Relaxed structures from a DFT study of a free-standing 3.07 nm thick (111) film of CoSi2 (Fm-3m); 30 atomic layers, both faces Si-terminated and cut 0.77 Å above the next Co layer

They can include metastable forms, forms that only their symmetry keeps from distorting, and reference structures, such as a clean host or a free molecule. Many lattices were held, and may come from another functional.

A film (10 Co and 20 Si atoms), relaxed in PBEsol:
30
Lattice="3.757 0 0 1.8785 3.2536 0 0 0 44.1" pbc="T T F"
Si 3.757 2.169 7.606
Co 1.878 1.085 8.253
Si 0 0 9.013
Si 1.878 1.085 10.544
Co 0 0 11.318
Si 3.757 2.169 12.06
Si 0 0 13.621
Co 3.757 2.169 14.37
Si 1.878 1.085 15.131
Si 3.757 2.169 16.672
Co 1.878 1.085 17.436
Si 0 0 18.21
Si 1.878 1.085 19.741
Co 0 0 20.516
Si 3.757 2.169 21.279
Si 0 0 22.821
Co 3.757 2.169 23.584
Si 1.878 1.085 24.359
Si 3.757 2.169 25.89
Co 1.878 1.085 26.664
Si 0 0 27.428
Si 1.878 1.085 28.969
Co 0 0 29.73
Si 3.757 2.169 30.479
Si 0 0 32.04
Co 3.757 2.169 32.782
Si 1.878 1.085 33.556
Si 3.757 2.169 35.087
Co 1.878 1.085 35.847
Si 0 0 36.494

A film (10 Co and 20 Si atoms), relaxed in r2SCAN:
30
Lattice="3.757 0 0 1.8785 3.2536 0 0 0 44.1" pbc="T T F"
Si 3.757 2.169 7.595
Co 1.878 1.085 8.248
Si 0 0 9.018
Si 1.878 1.085 10.537
Co 0 0 11.32
Si 3.757 2.169 12.076
Si 0 0 13.625
Co 3.757 2.169 14.379
Si 1.878 1.085 15.142
Si 3.757 2.169 16.682
Co 1.878 1.085 17.445
Si 0 0 18.215
Si 1.878 1.085 19.748
Co 0 0 20.517
Si 3.757 2.169 21.279
Si 0 0 22.821
Co 3.757 2.169 23.583
Si 1.878 1.085 24.352
Si 3.757 2.169 25.885
Co 1.878 1.085 26.655
Si 0 0 27.418
Si 1.878 1.085 28.958
Co 0 0 29.721
Si 3.757 2.169 30.475
Si 0 0 32.024
Co 3.757 2.169 32.78
Si 1.878 1.085 33.563
Si 3.757 2.169 35.082
Co 1.878 1.085 35.852
Si 0 0 36.505
